Relaxed structures from a DFT study of the bcc Mo(110) / about 10 Å of melt-quenched Ta2ON / bcc Mo(110) junction

They can include metastable forms and reference structures, such as a clean host or a free molecule. Learned potentials proposed many of the starting structures, and made any amorphous part.

The stack (Mo120N17O17Ta34), relaxed in r2SCAN under constraints:
188
Lattice="8.9118 0 0 -4.4559 9.4524 0 0 0 44" pbc="T T F"
Mo 2.228 0 6.5
Mo 6.684 0 6.5
Mo 0 1.575 6.5
Mo 4.456 1.575 6.5
Mo 2.228 3.151 6.5
Mo 6.684 3.151 6.5
Mo 0 4.726 6.5
Mo 4.456 4.726 6.5
Mo -2.228 6.302 6.5
Mo 2.228 6.302 6.5
Mo 0 7.877 6.5
Mo 4.456 7.877 6.5
Mo 0 0 8.728
Mo 4.456 0 8.728
Mo 2.228 1.575 8.728
Mo 6.684 1.575 8.728
Mo 0 3.151 8.728
Mo 4.456 3.151 8.728
Mo -2.228 4.726 8.728
Mo 2.228 4.726 8.728
Mo 0 6.302 8.728
Mo 4.456 6.302 8.728
Mo -2.228 7.877 8.728
Mo 2.228 7.877 8.728
Mo 6.683 3.157 10.95
Mo -0.004 1.573 10.952
Mo 4.452 1.575 10.954
Mo 2.224 3.152 10.955
Mo 0.003 4.732 10.962
Mo 4.458 4.73 10.963
Mo -2.23 6.304 10.972
Mo 2.232 6.304 10.973
Mo 0 7.873 10.971
Mo 4.462 7.875 10.968
Mo -2.227 9.448 10.956
Mo 2.227 9.445 10.956
Mo 2.202 1.567 13.165
Mo 6.685 1.575 13.151
Mo -0.015 3.161 13.168
Mo 4.455 3.171 13.153
Mo -2.215 4.744 13.191
Mo 2.234 4.731 13.181
Mo 0.006 6.31 13.219
Mo 4.461 6.3 13.233
Mo -2.226 7.881 13.229
Mo 2.235 7.876 13.202
Mo -0.002 9.439 13.164
Mo 4.45 9.436 13.179
Mo 4.423 1.645 15.286
Mo 6.678 3.2 15.348
Mo 6.657 0.003 15.361
Mo -0.048 1.556 15.364
Mo 2.188 3.045 15.355
Mo 0.036 4.693 15.402
Mo 4.459 4.755 15.433
Mo -2.214 9.446 15.445
Mo -2.205 6.291 15.474
Mo 2.235 6.293 15.464
Mo 0.053 7.907 15.483
Mo 4.436 7.898 15.464
Ta 6.357 1.669 17.509
Ta 2.667 4.152 17.605
Ta 0.042 0.096 17.743
Ta -0.057 3.038 17.715
Ta -1.969 7.828 17.7
Ta 3.7 1.088 17.754
Ta 6.593 4.75 17.807
Ta 0.287 5.988 17.764
Ta 4.204 6.433 17.779
Ta 1.965 8.291 17.974
N 3.266 2.653 18.934
O -3.602 7.94 18.865
N 0.663 1.579 19.026
N 7.102 3.015 19.044
N 1.014 4.418 19.014
N -1.357 6.316 19.118
O -1.171 9.168 19.147
O 5.264 4.978 19.472
Ta 5.103 3.005 19.794
Ta 7.711 1.323 20.142
Ta 1.986 5.985 20.093
Ta -0.159 7.756 20.12
N 1.855 8.269 20.1
Ta 1.667 2.925 20.181
Ta 3.946 8.03 20.294
Ta -2.337 5.905 20.908
O -3.114 7.676 21.296
O 0.212 2.108 21.351
O 5.973 2.061 21.397
O 3.559 2.915 21.353
O -1.025 4.515 21.442
O 1.602 4.564 21.656
N 3.099 6.687 21.722
O 0.046 9.224 21.874
O 3.433 9.435 21.944
O 2.217 0.753 22.233
N 5.417 4.757 22.231
Ta 1.648 7.996 22.396
Ta 3.483 4.879 22.534
Ta 0.033 5.748 22.694
Ta 4.198 1.612 22.768
Ta -1.652 8.187 22.858
Ta 0.45 0.804 22.978
Ta 6.888 3.405 23.055
O -0.216 2.516 23.63
O 3.103 3.159 23.812
N -3.528 8.304 23.935
Ta 6.045 5.825 23.955
N 5.638 2.043 24.142
N 3.917 5.829 24.217
O 1.085 5.101 24.286
N -1.012 6.768 24.291
N 3.453 0.227 24.358
N 1.861 8.317 24.383
Ta 3.78 7.737 25.148
Ta 2.626 4.491 25.42
Ta 1.673 0.077 25.595
Ta -0.101 2.217 25.619
Ta 6.521 0.525 25.658
Ta 4.049 1.765 25.665
Ta -0.11 8.192 25.661
Ta 6.352 3.59 25.784
Ta -0.454 5.344 25.758
O 4.389 3.824 25.943
O 2.971 6.22 26.416
N 1.012 3.751 26.546
N 4.985 8.184 26.719
N -1.463 6.817 26.847
Mo 1.964 2.091 27.827
Mo 8.683 0.398 27.908
Mo 4.247 0.465 27.986
Mo 6.491 2.048 28.026
Mo 1.984 5.197 28.014
Mo -2.439 5.343 28.034
Mo -2.317 8.309 28.025
Mo 1.981 8.406 28.03
Mo -0.345 3.638 28.138
Mo 4.295 3.648 28.076
Mo 4.241 6.734 28.061
Mo -0.038 6.79 28.258
Mo 2.015 0.488 30.22
Mo 6.493 0.477 30.222
Mo -0.188 2.04 30.235
Mo 4.233 2.052 30.222
Mo 4.284 8.348 30.235
Mo 2.023 3.612 30.25
Mo 6.454 3.621 30.284
Mo -0.2 5.179 30.311
Mo 4.248 5.186 30.259
Mo -2.422 6.784 30.296
Mo 2.091 6.785 30.308
Mo -0.188 8.386 30.318
Mo -0.199 0.484 32.485
Mo 4.269 0.483 32.491
Mo 2.039 2.047 32.482
Mo 6.488 2.051 32.481
Mo -0.19 3.62 32.498
Mo 4.253 3.623 32.495
Mo -2.426 5.203 32.503
Mo 2.04 5.196 32.492
Mo -0.186 6.783 32.505
Mo 4.274 6.782 32.503
Mo -2.429 8.362 32.495
Mo 2.05 8.36 32.494
Mo 2.037 0.476 34.724
Mo 6.492 0.476 34.724
Mo -0.191 2.051 34.724
Mo 4.265 2.051 34.724
Mo 2.037 3.627 34.724
Mo 6.492 3.627 34.724
Mo -0.191 5.202 34.724
Mo 4.265 5.202 34.724
Mo -2.419 6.778 34.724
Mo 2.037 6.778 34.724
Mo -0.191 8.353 34.724
Mo 4.265 8.353 34.724
Mo -0.191 0.476 36.952
Mo 4.265 0.476 36.952
Mo 2.037 2.051 36.952
Mo 6.492 2.051 36.952
Mo -0.191 3.627 36.952
Mo 4.265 3.627 36.952
Mo -2.419 5.202 36.952
Mo 2.037 5.202 36.952
Mo -0.191 6.778 36.952
Mo 4.265 6.778 36.952
Mo -2.419 8.353 36.952
Mo 2.037 8.353 36.952

The stack (Mo120N17O17Ta34), relaxed in r2SCAN under constraints:
188
Lattice="8.9118 0 0 -4.4559 9.4524 0 0 0 44" pbc="T T F"
Mo 2.228 0 6.5
Mo 6.684 0 6.5
Mo 0 1.575 6.5
Mo 4.456 1.575 6.5
Mo 2.228 3.151 6.5
Mo 6.684 3.151 6.5
Mo 0 4.726 6.5
Mo 4.456 4.726 6.5
Mo -2.228 6.302 6.5
Mo 2.228 6.302 6.5
Mo 0 7.877 6.5
Mo 4.456 7.877 6.5
Mo 0 0 8.728
Mo 4.456 0 8.728
Mo 2.228 1.575 8.728
Mo 6.684 1.575 8.728
Mo 0 3.151 8.728
Mo 4.456 3.151 8.728
Mo -2.228 4.726 8.728
Mo 2.228 4.726 8.728
Mo 0 6.302 8.728
Mo 4.456 6.302 8.728
Mo -2.228 7.877 8.728
Mo 2.228 7.877 8.728
Mo 2.225 0.008 10.946
Mo 4.444 7.87 10.947
Mo 2.229 9.449 10.946
Mo -0.004 1.582 10.952
Mo 4.457 1.579 10.959
Mo 6.679 3.148 10.966
Mo 2.234 3.162 10.964
Mo 0.009 4.728 10.961
Mo 4.448 4.726 10.972
Mo -2.224 6.296 10.958
Mo 2.228 6.298 10.971
Mo 0 7.874 10.955
Mo 4.472 0.018 13.142
Mo -2.247 7.859 13.124
Mo 2.204 1.601 13.163
Mo 6.679 1.585 13.188
Mo 0.012 3.15 13.208
Mo 4.435 3.176 13.225
Mo -2.213 4.723 13.166
Mo 2.205 4.739 13.249
Mo 0.026 6.296 13.204
Mo 4.422 6.281 13.212
Mo 2.21 7.873 13.203
Mo 4.43 9.449 13.153
Mo -2.156 9.395 15.229
Mo -0.065 7.812 15.315
Mo 4.428 7.948 15.329
Mo 6.539 0.141 15.416
Mo 0.099 1.509 15.437
Mo 4.345 1.553 15.418
Mo 6.681 3.097 15.432
Mo -0.078 4.65 15.441
Mo 4.555 4.736 15.44
Mo -2.252 6.229 15.387
Mo 2.199 3.272 15.557
Mo 2.287 6.567 15.789
N -3.709 9.325 16.719
O 3.039 4.831 16.829
N 7.472 1.527 16.866
Ta 2.193 1.298 17.54
Ta -2.541 7.774 17.61
Ta 0.078 6.133 17.715
Ta 6.317 4.729 17.802
N 1.937 7.332 17.843
Ta 0.334 8.944 17.769
Ta 3.314 9.003 17.847
Ta 5.673 1.98 17.852
Ta -0.186 2.973 17.926
Ta 2.822 3.899 18.58
N -1.55 9.17 18.81
N 1.091 4.698 18.883
N -1.69 6.343 18.977
N 4.712 7.806 19.028
O 4.617 5.056 19.126
Ta 1.86 7.373 19.887
Ta 3.455 1.275 20.025
O -0.178 2.816 19.964
Ta -0.691 4.85 20.139
Ta 6.288 0.621 20.265
Ta 5.579 6.502 20.33
Ta -0.763 7.814 20.33
Ta 5.292 3.46 20.406
Ta -4.166 9.344 20.412
O 3.165 3.333 20.572
N 1.637 1.207 21.346
O 7.88 0.916 21.491
N 4.937 1.813 21.607
N -1.438 6.225 21.631
O 0.689 4.468 21.705
O 2.424 6.617 21.687
O 4.818 5.127 21.819
N 4.915 7.875 21.786
Ta 0.141 2.564 21.926
Ta 0.599 6.264 22.515
Ta 0.345 9.361 22.515
Ta 3.016 2.266 22.561
Ta 6.643 4.684 22.705
Ta -2.309 9.098 22.651
Ta 3.947 6.572 23.047
O -1.356 2.958 23.111
N 1.268 3.009 23.757
O 0.459 7.688 23.849
O 2.16 5.749 23.949
O -0.631 5.172 23.987
O 5.865 6.37 23.988
O 5.503 3.799 24.099
O 3.579 8.156 24.205
O 5.759 0.609 24.286
O 3.559 2.239 24.488
Ta 1.65 1.325 24.983
Ta -0.544 3.181 25.025
Ta 2.454 4.02 25.213
Ta -3.342 8.079 25.44
Ta 7.644 0.328 25.502
Ta 5.455 2.229 25.512
Ta -0.227 8.907 25.46
Ta 5.209 5.156 25.617
Ta -1.14 6.416 25.553
Ta 2.845 6.778 25.687
N 2.476 0.145 26.436
N 0.082 1.802 26.386
N 6.788 3.602 26.398
N 1.685 8.378 26.443
N 4.036 3.59 26.484
Mo 3.264 1.922 27.647
Mo 0.983 3.499 27.687
Mo 0.854 6.795 27.725
Mo 0.883 0.445 27.821
Mo 5.46 0.388 27.846
Mo -1.278 5.087 27.772
Mo 3.095 5.107 27.806
Mo 7.539 2.029 27.879
Mo 5.382 6.717 27.883
Mo -1.391 8.268 27.904
Mo 3.244 8.312 27.94
Mo 5.397 3.541 28.058
Mo 0.947 1.973 30.015
Mo 3.135 3.528 30.045
Mo 0.926 5.103 30.015
Mo 3.154 0.392 30.075
Mo 7.62 0.385 30.096
Mo 5.367 1.958 30.119
Mo -1.27 3.539 30.097
Mo 5.392 5.127 30.1
Mo -1.278 6.667 30.109
Mo 3.139 6.678 30.082
Mo -3.509 8.27 30.105
Mo 0.926 8.251 30.07
Mo 0.932 0.395 32.306
Mo 5.386 0.378 32.323
Mo 3.149 1.967 32.305
Mo 7.628 1.975 32.303
Mo 5.385 3.541 32.309
Mo 0.94 3.551 32.299
Mo -1.291 5.125 32.31
Mo 3.154 5.119 32.298
Mo 0.933 6.689 32.302
Mo 5.383 6.697 32.321
Mo -1.29 8.271 32.312
Mo 3.153 8.267 32.312
Mo 3.16 0.389 34.538
Mo 7.616 0.389 34.538
Mo 0.932 1.964 34.538
Mo 5.388 1.964 34.538
Mo -1.296 3.54 34.538
Mo 3.16 3.54 34.538
Mo 0.932 5.115 34.538
Mo 5.388 5.115 34.538
Mo -1.296 6.69 34.538
Mo 3.16 6.69 34.538
Mo -3.524 8.266 34.538
Mo 0.932 8.266 34.538
Mo 0.932 0.389 36.766
Mo 5.388 0.389 36.766
Mo 3.16 1.964 36.766
Mo 7.616 1.964 36.766
Mo 0.932 3.54 36.766
Mo 5.388 3.54 36.766
Mo -1.296 5.115 36.766
Mo 3.16 5.115 36.766
Mo 0.932 6.69 36.766
Mo 5.388 6.69 36.766
Mo -1.296 8.266 36.766
Mo 3.16 8.266 36.766

The stack (Mo120N17O17Ta34), relaxed in r2SCAN under constraints:
188
Lattice="8.9118 0 0 -4.4559 9.4524 0 0 0 44" pbc="T T F"
Mo 2.228 0 6.5
Mo 6.684 0 6.5
Mo 0 1.575 6.5
Mo 4.456 1.575 6.5
Mo 2.228 3.151 6.5
Mo 6.684 3.151 6.5
Mo 0 4.726 6.5
Mo 4.456 4.726 6.5
Mo -2.228 6.302 6.5
Mo 2.228 6.302 6.5
Mo 0 7.877 6.5
Mo 4.456 7.877 6.5
Mo 0 0 8.728
Mo 4.456 0 8.728
Mo 2.228 1.575 8.728
Mo 6.684 1.575 8.728
Mo 0 3.151 8.728
Mo 4.456 3.151 8.728
Mo -2.228 4.726 8.728
Mo 2.228 4.726 8.728
Mo 0 6.302 8.728
Mo 4.456 6.302 8.728
Mo -2.228 7.877 8.728
Mo 2.228 7.877 8.728
Mo 2.228 0.001 10.946
Mo 2.233 6.301 10.948
Mo 6.688 0.003 10.963
Mo 0.002 1.571 10.978
Mo 4.458 1.574 10.972
Mo 2.226 3.149 10.963
Mo 6.682 3.142 10.951
Mo -0.004 4.723 10.967
Mo 4.457 4.718 10.963
Mo -2.232 6.299 10.956
Mo 0 7.878 10.96
Mo 4.452 7.878 10.959
Mo 0.021 6.3 13.143
Mo 0.01 0.007 13.192
Mo 4.46 0.012 13.182
Mo 2.236 1.565 13.213
Mo 6.679 1.57 13.23
Mo -0.028 3.133 13.163
Mo 4.458 3.145 13.196
Mo 2.237 4.731 13.189
Mo 6.663 4.715 13.193
Mo 4.449 6.308 13.177
Mo -2.231 7.891 13.176
Mo 2.231 7.88 13.18
Mo 2.103 3.179 15.31
Mo -2.123 6.284 15.266
Mo 6.764 3.146 15.447
Mo -0.01 4.745 15.42
Mo 2.163 6.283 15.439
Mo 4.395 7.739 15.433
Mo 0.027 7.914 15.383
Mo -2.2 9.418 15.407
Mo 2.248 9.441 15.392
Mo 0.007 1.488 15.511
Mo 4.422 4.749 15.522
Mo 4.497 1.719 15.561
N 5.22 6.288 16.721
N 3.582 3.186 16.764
N 0.148 1.353 17.605
Ta 2.243 1.707 17.623
Ta 6.367 4.725 17.607
Ta -2.611 7.741 17.616
Ta 0.108 9.339 17.608
Ta -0.023 6.378 17.705
Ta 2.431 7.867 17.666
Ta 0.096 3.462 17.815
Ta 7.021 1.524 17.892
Ta 2.769 4.667 17.98
O -0.942 7.933 18.753
N 7.164 3.408 18.878
O 4.696 4.272 18.912
O 0.837 5.047 18.955
O 3.234 6.495 18.955
O 3.632 1.145 19.074
O -3.501 8.089 19.35
Ta 0.475 0.601 19.533
O 1.317 8.41 19.586
O 5.918 1.476 19.903
Ta 4.211 2.839 20.142
Ta -0.484 9.045 20.537
Ta 7.575 2.626 20.627
Ta 1.502 3.816 20.593
Ta 3.348 6.012 20.836
Ta 2.665 9.345 20.807
O -0.472 4.164 21.337
N -1.101 7.329 21.384
Ta -3.264 7.79 21.407
N 3.464 4.092 21.501
O 5.746 3.274 21.596
N 1.517 5.647 21.76
N 3.476 1.197 21.918
N 3.553 7.832 21.932
N 0.861 9.083 22.143
O 7.182 1.337 22.232
Ta 1.494 1.185 22.337
Ta -0.61 5.732 22.544
Ta 5.278 4.997 22.835
Ta 1.683 7.359 22.806
Ta 5.258 1.626 22.93
Ta -1.06 8.689 23.138
Ta 2.456 4.01 23.311
N -2.883 7.194 23.306
N -1.853 4.839 23.886
O 0.184 0.115 23.974
N 4.518 3.384 24.019
O 0.705 4.597 23.989
Ta 4.117 7.379 24.043
N 1.955 2.096 24.171
N -0.057 7.066 24.202
O 2.335 8.617 24.414
O -0.786 2.573 24.754
N 5.74 1.365 25.115
Ta -1.974 6.513 25.13
Ta 6.336 3.443 25.204
Ta 7.653 0.737 25.303
Ta 1.71 0.24 25.397
Ta 3.759 1.938 25.447
Ta 1.295 6.076 25.534
Ta 0.444 8.802 25.519
Ta 0.973 3.227 25.636
Ta 3.864 4.801 25.571
O -3.428 7.786 25.714
O 3.241 6.712 25.808
N -0.05 4.828 26.577
Mo 5.827 4.815 27.73
Mo 1.4 1.616 27.783
Mo 5.901 1.656 27.78
Mo 3.666 3.233 27.839
Mo -0.808 6.376 27.781
Mo -2.986 7.926 27.779
Mo 3.623 0.084 27.877
Mo 8.094 0.12 27.887
Mo -0.85 3.332 27.856
Mo 3.647 6.428 27.87
Mo 1.403 7.984 27.904
Mo 1.536 4.79 27.996
Mo 5.881 3.218 30.037
Mo 5.899 6.388 30.035
Mo 1.428 0.077 30.061
Mo 5.881 0.1 30.071
Mo 8.116 1.649 30.06
Mo 3.647 1.655 30.051
Mo 1.429 3.217 30.086
Mo -0.809 4.798 30.06
Mo 3.696 4.797 30.096
Mo 1.435 6.4 30.086
Mo -0.802 7.954 30.081
Mo 3.681 7.951 30.066
Mo 3.662 0.087 32.285
Mo 8.12 0.086 32.291
Mo 1.437 1.649 32.294
Mo 5.891 1.655 32.281
Mo -0.8 3.233 32.29
Mo 3.671 3.233 32.288
Mo 1.434 4.799 32.294
Mo 5.899 4.807 32.291
Mo -0.796 6.388 32.294
Mo 3.67 6.385 32.285
Mo -3.022 7.955 32.29
Mo 1.445 7.958 32.303
Mo 1.437 0.08 34.522
Mo 5.893 0.08 34.522
Mo 3.665 1.655 34.522
Mo 8.121 1.655 34.522
Mo 1.437 3.23 34.522
Mo 5.893 3.23 34.522
Mo -0.791 4.806 34.522
Mo 3.665 4.806 34.522
Mo 1.437 6.381 34.522
Mo 5.893 6.381 34.522
Mo -0.791 7.957 34.522
Mo 3.665 7.957 34.522
Mo 3.665 0.08 36.75
Mo 8.121 0.08 36.75
Mo 1.437 1.655 36.75
Mo 5.893 1.655 36.75
Mo -0.791 3.23 36.75
Mo 3.665 3.23 36.75
Mo 1.437 4.806 36.75
Mo 5.893 4.806 36.75
Mo -0.791 6.381 36.75
Mo 3.665 6.381 36.75
Mo -3.019 7.957 36.75
Mo 1.437 7.957 36.75

One of the parted halves (Mo60N6O6Ta16), relaxed in r2SCAN with the first 24 atoms held:
88
Lattice="8.9118 0 0 -4.4559 9.4524 0 0 0 44" pbc="T T F"
Mo 2.228 0 6.5
Mo 6.684 0 6.5
Mo 0 1.575 6.5
Mo 4.456 1.575 6.5
Mo 2.228 3.151 6.5
Mo 6.684 3.151 6.5
Mo 0 4.726 6.5
Mo 4.456 4.726 6.5
Mo -2.228 6.302 6.5
Mo 2.228 6.302 6.5
Mo 0 7.877 6.5
Mo 4.456 7.877 6.5
Mo 0 0 8.728
Mo 4.456 0 8.728
Mo 2.228 1.575 8.728
Mo 6.684 1.575 8.728
Mo 0 3.151 8.728
Mo 4.456 3.151 8.728
Mo -2.228 4.726 8.728
Mo 2.228 4.726 8.728
Mo 0 6.302 8.728
Mo 4.456 6.302 8.728
Mo -2.228 7.877 8.728
Mo 2.228 7.877 8.728
Mo 2.23 0 10.961
Mo -0.003 1.573 10.955
Mo 4.451 1.572 10.964
Mo 2.226 3.151 10.959
Mo 6.682 3.155 10.952
Mo 0.003 4.732 10.955
Mo 4.454 4.726 10.951
Mo -2.229 6.307 10.965
Mo 2.232 6.303 10.966
Mo 0 7.878 10.97
Mo 4.459 7.877 10.969
Mo 2.228 9.451 10.954
Mo 2.209 1.567 13.188
Mo 6.681 1.574 13.165
Mo -0.007 3.152 13.172
Mo 4.447 3.159 13.173
Mo 2.241 4.729 13.163
Mo 6.678 4.735 13.161
Mo 0.01 6.31 13.193
Mo 4.463 6.305 13.21
Mo -2.224 7.881 13.221
Mo 2.228 7.874 13.204
Mo -4.451 9.443 13.178
Mo -0.006 9.446 13.174
Mo 6.669 3.166 15.346
Mo -0.002 4.696 15.321
Mo 2.215 9.442 15.342
Mo -0.02 1.54 15.39
Mo 4.391 1.642 15.389
Mo 2.219 3.09 15.437
Mo 4.46 4.766 15.385
Mo -2.205 6.282 15.414
Mo 2.242 6.331 15.443
Mo 0.035 7.914 15.502
Mo 4.453 7.885 15.46
Mo -2.215 9.451 15.457
Ta 6.381 1.591 17.494
Ta 0.148 2.994 17.664
Ta 6.681 4.722 17.714
Ta 0.589 5.807 17.682
Ta -2.037 7.718 17.69
Ta 0.05 0.081 17.764
Ta 3.37 3.766 17.781
Ta 4.167 6.39 17.823
Ta 3.605 0.937 17.94
Ta 1.796 8.269 17.992
N 1.488 4.24 18.837
N -1.172 6.106 18.831
N 7.304 2.976 18.892
N 0.789 1.492 19.048
O 5.035 4.696 19.044
O -3.62 7.823 19.02
O -1.208 8.899 19.31
N 3.583 2.252 19.568
Ta 5.444 2.888 19.805
Ta -0.134 7.398 19.926
Ta 2.221 5.816 20.004
Ta 3.689 8.273 20.069
N 1.758 7.88 20.189
Ta 1.862 2.884 20.267
Ta 8.1 1.687 20.434
O 6.382 2.107 21.28
O 2.505 4.38 21.315
O 0.577 2.183 21.605

One of the parted halves (Mo60N11O11Ta18), relaxed in r2SCAN with the first 24 atoms held:
100
Lattice="8.9118 0 0 -4.4559 9.4524 0 0 0 44" pbc="T T F"
Mo 2.037 0.476 34.724
Mo 6.492 0.476 34.724
Mo -0.191 2.051 34.724
Mo 4.265 2.051 34.724
Mo 2.037 3.627 34.724
Mo 6.492 3.627 34.724
Mo -0.191 5.202 34.724
Mo 4.265 5.202 34.724
Mo -2.419 6.778 34.724
Mo 2.037 6.778 34.724
Mo -0.191 8.353 34.724
Mo 4.265 8.353 34.724
Mo -0.191 0.476 36.952
Mo 4.265 0.476 36.952
Mo 2.037 2.051 36.952
Mo 6.492 2.051 36.952
Mo -0.191 3.627 36.952
Mo 4.265 3.627 36.952
Mo -2.419 5.202 36.952
Mo 2.037 5.202 36.952
Mo -0.191 6.778 36.952
Mo 4.265 6.778 36.952
Mo -2.419 8.353 36.952
Mo 2.037 8.353 36.952
O -2.134 7.839 21.014
Ta -2.08 5.975 21.285
O -0.66 4.598 21.392
O 3.735 3 21.571
O 3.285 9.259 21.723
N 2.141 6.123 22.062
N 5.482 4.857 22.185
O 0.352 9.351 22.194
O 2.058 0.718 22.344
Ta 3.517 4.767 22.625
Ta 1.979 8.1 22.596
Ta 3.978 1.607 22.812
Ta 0.193 5.709 22.84
Ta -1.507 8.27 22.865
Ta 0.208 0.318 22.974
Ta 7.069 3.49 23.077
O -0.276 2.19 23.296
N 5.557 2.203 23.909
O 2.9 3.306 23.878
Ta -2.813 5.996 23.914
N -3.328 8.178 23.982
N 4.008 5.841 24.22
N -0.878 6.814 24.273
N 3.402 0.29 24.487
O 1.182 5.304 24.49
N 1.644 8.236 24.531
Ta 3.734 7.793 25.076
Ta -0.095 2.206 25.417
Ta 1.688 0.066 25.642
Ta 2.672 4.567 25.574
Ta 6.542 0.533 25.667
Ta 4.099 1.786 25.736
Ta 6.407 3.536 25.673
Ta -0.455 5.32 25.767
Ta -0.093 8.211 25.75
O 4.456 3.849 25.922
N 1 3.635 26.438
O 2.94 6.353 26.46
N 4.98 8.16 26.704
N -1.479 6.813 26.83
Mo 1.926 2.124 27.756
Mo 8.67 0.44 27.881
Mo 4.258 0.483 28.015
Mo 6.501 2.066 28.014
Mo -2.431 5.339 28.044
Mo -2.343 8.318 28.028
Mo 1.971 8.415 28.026
Mo -0.339 3.629 28.096
Mo 4.301 3.674 28.069
Mo 1.999 5.245 28.081
Mo 4.254 6.769 28.075
Mo -0.063 6.795 28.268
Mo 2.015 0.489 30.216
Mo 6.502 0.48 30.221
Mo -0.18 2.041 30.221
Mo 4.234 2.06 30.213
Mo 2.022 3.608 30.245
Mo 4.28 8.345 30.233
Mo 6.465 3.618 30.28
Mo -0.21 5.172 30.312
Mo 4.257 5.186 30.266
Mo -2.424 6.776 30.3
Mo 2.084 6.785 30.306
Mo -0.191 8.385 30.331
Mo -0.197 0.49 32.482
Mo 4.268 0.487 32.49
Mo 2.038 2.051 32.48
Mo 6.488 2.055 32.48
Mo -0.188 3.622 32.496
Mo 4.254 3.623 32.493
Mo -2.425 5.204 32.507
Mo 2.04 5.199 32.491
Mo -0.186 6.788 32.505
Mo 4.272 6.786 32.506
Mo -2.433 8.367 32.496
Mo 2.053 8.366 32.497

One of the parted halves (Mo60N11O12Ta24), relaxed in r2SCAN with the first 24 atoms held:
107
Lattice="8.9118 0 0 -4.4559 9.4524 0 0 0 44" pbc="T T F"
Mo 2.228 0 6.5
Mo 6.684 0 6.5
Mo 0 1.575 6.5
Mo 4.456 1.575 6.5
Mo 2.228 3.151 6.5
Mo 6.684 3.151 6.5
Mo 0 4.726 6.5
Mo 4.456 4.726 6.5
Mo -2.228 6.302 6.5
Mo 2.228 6.302 6.5
Mo 0 7.877 6.5
Mo 4.456 7.877 6.5
Mo 0 0 8.728
Mo 4.456 0 8.728
Mo 2.228 1.575 8.728
Mo 6.684 1.575 8.728
Mo 0 3.151 8.728
Mo 4.456 3.151 8.728
Mo -2.228 4.726 8.728
Mo 2.228 4.726 8.728
Mo 0 6.302 8.728
Mo 4.456 6.302 8.728
Mo -2.228 7.877 8.728
Mo 2.228 7.877 8.728
Mo 2.226 0.009 10.945
Mo 4.444 7.871 10.944
Mo 2.23 9.45 10.945
Mo -0.003 1.581 10.954
Mo 4.458 1.579 10.96
Mo 6.68 3.149 10.967
Mo 2.233 3.163 10.965
Mo 0.009 4.726 10.961
Mo 4.448 4.725 10.973
Mo -2.224 6.298 10.957
Mo 2.23 6.299 10.973
Mo -0.001 7.874 10.954
Mo 4.472 0.019 13.139
Mo -2.25 7.859 13.121
Mo 4.431 9.45 13.149
Mo 2.203 1.603 13.167
Mo 6.679 1.581 13.189
Mo 0.013 3.153 13.214
Mo 4.43 3.178 13.225
Mo -2.207 4.72 13.167
Mo 0.027 6.293 13.203
Mo 4.425 6.281 13.212
Mo 2.211 7.874 13.201
Mo 2.202 4.738 13.253
Mo -2.157 9.403 15.227
Mo -0.068 7.799 15.304
Mo 4.429 7.959 15.332
Mo 6.548 0.141 15.411
Mo 0.092 1.507 15.436
Mo 4.344 1.552 15.413
Mo 6.665 3.096 15.43
Mo 4.551 4.755 15.42
Mo -2.252 6.226 15.382
Mo -0.08 4.626 15.466
Mo 2.203 3.286 15.58
Mo 2.29 6.566 15.768
N -3.714 9.345 16.712
O 3.075 4.844 16.838
N 7.472 1.5 16.876
Ta 2.131 1.341 17.553
Ta -2.543 7.801 17.591
Ta 0.084 6.119 17.693
Ta 0.34 8.926 17.739
Ta 5.662 1.954 17.846
Ta 6.384 4.705 17.804
N 1.931 7.354 17.804
Ta 3.293 8.942 17.889
Ta -0.327 2.89 17.98
Ta 2.806 3.974 18.602
N -1.545 9.207 18.75
N -1.714 6.365 18.931
N 4.756 7.855 19.019
O 4.67 5.019 19.078
N 1.279 5.101 19.137
Ta 3.563 1.297 19.949
Ta 1.806 7.072 19.863
O 0.057 3.051 20.028
Ta -0.68 4.965 20.228
Ta -0.758 7.871 20.236
Ta 6.294 0.581 20.309
Ta 5.568 6.446 20.295
Ta 5.402 3.386 20.372
O 3.298 3.334 20.497
Ta -4.187 9.317 20.479
O 7.894 1.028 21.505
N 1.595 1.199 21.457
O 2.561 6.248 21.526
N -1.616 6.4 21.54
N 4.957 1.736 21.66
O 4.869 4.985 21.681
N 4.792 7.783 21.894
Ta 0.036 2.752 21.956
Ta -2.246 8.831 22.33
Ta 3.065 2.102 22.429
Ta 0.339 9.144 22.419
O 1.612 3.59 22.797
Ta 1.13 5.844 22.838
Ta -1.705 4.906 22.909
Ta 4.239 6.224 22.964
O -1.124 3.175 23.447
O 0.82 7.565 23.507
O 2.728 5.726 24.007
O 5.805 5.879 23.99
